Relaxed structures: I4/mcm Fe2B(101) on R-3m RbErS2(10-11)

4 cells of Fe2B(101) on 2 of RbErS2(10-11), with [11-1] along [01-1-1]; the film is strained by −3.9% and −4.7% in the plane and +4.7% along its normal. The learned potential PET-MAD placed the film on the substrate, for up to three pairs of terminations. DFT then relaxed up to 6 Å on each side of the interface, with the rest of the substrate held and the rest of the film rigid, and the same atoms of each slab alone.

The interface (28 B, 12 Er, 56 Fe, 12 Rb and 24 S atoms), relaxed in r2SCAN+rVV10:
132
Lattice="-1.9996 7.6954 0 -7.9986 0 0 0 0 46.08" pbc="T T F"
Rb -6.024 4.809 6.685
S -7.969 7.115 7.675
S -4.028 7.054 7.716
Er -8.011 0.702 8.79
Er -3.989 0.76 8.831
S -6.016 2.554 9.503
S -1.983 2.494 9.567
Rb -8.046 4.997 10.234
Rb -3.951 4.979 10.26
S -6.009 7.489 11.287
S -1.988 7.492 11.277
Er -6 1.523 12.124
Er -1.996 1.503 12.134
S -7.999 3.127 13.081
S -3.999 3.127 13.081
Rb -5.999 5.617 13.871
Rb -2 5.617 13.871
S -5.999 0.412 14.661
S -2 0.412 14.661
Er -7.999 2.029 15.583
Er -3.999 2.029 15.583
S -5.999 3.647 16.505
S -2 3.647 16.505
Rb -7.999 6.137 17.295
Rb -3.999 6.137 17.295
S -7.999 0.931 18.085
S -3.999 0.931 18.085
Er -5.999 2.549 19.007
Er -2 2.549 19.007
S -7.999 4.166 19.93
S -3.999 4.166 19.93
Rb -5.999 6.656 20.72
Rb -2 6.656 20.72
S -5.999 1.451 21.509
S -2 1.451 21.509
Er -4.005 3.087 22.436
Er -7.99 3.054 22.492
S -1.99 4.574 23.486
S -6.004 4.659 23.542
Rb -8.198 7.111 23.973
Rb -3.817 7.09 24.17
S -3.995 1.92 24.801
S -7.978 1.85 24.947
Er -5.972 3.279 26.042
Er -1.994 3.3 26.01
Rb -6.172 7.157 26.361
S -8.01 4.796 26.999
S -3.964 4.858 26.965
Fe -7.868 2.737 28.625
Fe -3.864 2.726 28.615
Fe -8.807 6.44 28.637
Fe -4.773 6.388 28.717
Fe -5.853 1.125 29.074
Fe -1.87 1.126 29.052
B -5.852 3.153 29.054
B -1.857 3.151 29.064
Fe -6.885 4.963 29.102
Fe -2.868 4.972 29.093
B -2.814 7.019 29.093
B -6.826 6.995 29.16
Fe -7.826 0.639 30.275
Fe -3.819 0.633 30.288
Fe -8.858 4.473 30.35
Fe -4.854 4.468 30.352
B -4.919 2.392 30.511
B -0.924 2.394 30.512
B -1.922 6.246 30.532
B -5.923 6.236 30.564
Fe -6.91 2.894 30.865
Fe -2.912 2.896 30.867
Fe -7.916 6.745 30.896
Fe -3.898 6.75 30.899
Fe -5.815 1.094 31.971
Fe -1.815 1.098 31.973
Fe -6.822 4.933 31.988
Fe -2.818 4.936 31.983
B -7.789 1.584 32.316
B -3.79 1.587 32.317
B -8.795 5.435 32.341
B -4.799 5.439 32.333
Fe -8.842 3.371 32.522
Fe -4.844 3.371 32.522
Fe -9.84 7.228 32.52
Fe -5.842 7.231 32.525
Fe -6.809 2.873 33.685
Fe -2.808 2.875 33.685
Fe -7.803 6.728 33.683
Fe -3.804 6.727 33.682
B -6.819 0.814 33.925
B -2.82 0.814 33.925
B -7.819 4.661 33.925
B -3.819 4.661 33.925
Fe -4.816 1.322 34.207
Fe -0.816 1.322 34.207
Fe -5.815 5.169 34.207
Fe -1.816 5.169 34.207
Fe -8.8 3.367 35.343
Fe -4.801 3.367 35.343
Fe -9.8 7.214 35.343
Fe -5.801 7.214 35.343
B -5.797 0.027 35.626
B -1.798 0.027 35.626
B -6.797 3.875 35.626
B -2.797 3.875 35.626
Fe -6.791 1.82 35.908
Fe -2.792 1.82 35.908
Fe -7.791 5.668 35.908
Fe -3.791 5.668 35.908
Fe -4.781 1.295 37.044
Fe -0.781 1.295 37.044
Fe -5.78 5.142 37.044
Fe -1.781 5.142 37.044
B -5.775 3.088 37.326
B -1.775 3.088 37.326
B -6.774 6.936 37.326
B -2.775 6.936 37.326
Fe -7.771 3.596 37.608
Fe -3.771 3.596 37.608
Fe -8.77 7.444 37.608
Fe -4.771 7.444 37.608
Fe -6.756 1.793 38.745
Fe -2.757 1.793 38.745
Fe -7.756 5.641 38.745
Fe -3.756 5.641 38.745
B -4.753 2.301 39.027
B -0.753 2.301 39.027
B -5.752 6.149 39.027
B -1.753 6.149 39.027
Fe -4.747 0.247 39.309
Fe -0.747 0.247 39.309
Fe -5.747 4.095 39.309
Fe -1.747 4.095 39.309

The slab of R-3m RbErS2(10-11) alone (12 Er, 12 Rb and 24 S atoms), relaxed in r2SCAN+rVV10:
48
Lattice="-1.9996 7.6954 0 -7.9986 0 0 0 0 34.56" pbc="T T F"
Rb -6.024 4.809 6.659
S -7.969 7.115 7.649
S -4.028 7.054 7.69
Er -8.011 0.702 8.764
Er -3.989 0.76 8.805
S -1.983 2.494 9.54
S -6.016 2.554 9.477
Rb -8.046 4.997 10.208
Rb -3.951 4.979 10.234
S -6.009 7.489 11.261
S -1.988 7.492 11.251
Er -6 1.523 12.098
Er -1.996 1.503 12.108
S -7.999 3.127 13.055
S -3.999 3.127 13.055
Rb -5.999 5.617 13.845
Rb -2 5.617 13.845
S -5.999 0.412 14.635
S -2 0.412 14.635
Er -7.999 2.029 15.557
Er -3.999 2.029 15.557
S -5.999 3.647 16.479
S -2 3.647 16.479
Rb -7.999 6.137 17.269
Rb -3.999 6.137 17.269
S -7.999 0.931 18.059
S -3.999 0.931 18.059
Er -5.999 2.549 18.981
Er -2 2.549 18.981
S -7.999 4.166 19.904
S -3.999 4.166 19.904
Rb -5.999 6.656 20.693
Rb -2 6.656 20.693
S -5.999 1.451 21.483
S -2 1.451 21.483
Er -3.998 3.042 22.397
Er -8 3.059 22.395
S -5.987 4.744 23.237
S -2.011 4.739 23.246
Rb -8.05 7.265 24.267
Rb -3.945 7.254 24.291
S -8.013 2.073 24.929
S -3.986 2.009 24.992
Er -6.008 3.783 25.649
Er -1.989 3.828 25.683
S -7.972 5.136 26.766
S -4.025 5.096 26.792
Rb -5.987 7.393 27.833

The strained slab of I4/mcm Fe2B(101) alone (28 B and 56 Fe atoms), relaxed in r2SCAN+rVV10:
84
Lattice="-1.9996 7.6954 0 -7.9986 0 0 0 0 24" pbc="T T F"
Fe -7.823 2.654 6.739
Fe -3.823 2.654 6.739
Fe -8.822 6.502 6.739
Fe -4.823 6.501 6.739
B -5.817 3.169 7.124
B -1.818 3.169 7.124
B -6.817 7.017 7.124
B -2.818 7.017 7.124
Fe -5.835 1.14 7.211
Fe -1.836 1.14 7.211
Fe -6.835 4.987 7.211
Fe -2.835 4.987 7.211
Fe -7.816 0.646 8.36
Fe -3.816 0.646 8.36
Fe -8.815 4.494 8.36
Fe -4.816 4.494 8.36
B -4.901 2.411 8.635
B -0.901 2.411 8.635
B -5.9 6.259 8.635
B -1.901 6.259 8.635
Fe -6.882 2.914 8.954
Fe -2.882 2.914 8.954
Fe -7.882 6.761 8.954
Fe -3.882 6.761 8.954
Fe -5.806 1.097 10.057
Fe -1.806 1.097 10.057
Fe -6.805 4.945 10.057
Fe -2.806 4.945 10.057
B -7.784 1.605 10.387
B -3.785 1.605 10.387
B -8.784 5.453 10.387
B -4.785 5.453 10.387
Fe -8.826 3.395 10.594
Fe -4.827 3.395 10.594
Fe -9.826 7.243 10.594
Fe -5.827 7.243 10.594
Fe -6.79 2.889 11.759
Fe -2.791 2.889 11.759
Fe -7.79 6.736 11.759
Fe -3.791 6.736 11.759
B -6.802 0.827 12
B -2.803 0.827 12
B -7.802 4.674 12
B -3.802 4.674 12
Fe -4.799 1.335 12.282
Fe -0.799 1.335 12.282
Fe -5.798 5.182 12.282
Fe -1.799 5.182 12.282
Fe -8.783 3.38 13.418
Fe -4.784 3.38 13.418
Fe -9.783 7.227 13.418
Fe -5.784 7.227 13.418
B -5.78 0.04 13.701
B -1.781 0.04 13.701
B -6.78 3.888 13.701
B -2.78 3.888 13.701
Fe -6.774 1.833 13.983
Fe -2.775 1.833 13.983
Fe -7.774 5.681 13.983
Fe -3.774 5.681 13.983
Fe -4.764 1.308 15.119
Fe -0.764 1.308 15.119
Fe -5.764 5.155 15.119
Fe -1.764 5.155 15.119
B -5.758 3.101 15.401
B -1.758 3.101 15.401
B -6.758 6.949 15.401
B -2.758 6.949 15.401
Fe -7.754 3.609 15.683
Fe -3.754 3.609 15.683
Fe -8.753 7.457 15.683
Fe -4.754 7.457 15.683
Fe -6.739 1.806 16.82
Fe -2.74 1.806 16.82
Fe -7.739 5.654 16.82
Fe -3.74 5.654 16.82
B -4.736 2.314 17.102
B -0.736 2.314 17.102
B -5.735 6.162 17.102
B -1.736 6.162 17.102
Fe -4.73 0.26 17.384
Fe -0.731 0.26 17.384
Fe -5.73 4.108 17.384
Fe -1.73 4.108 17.384
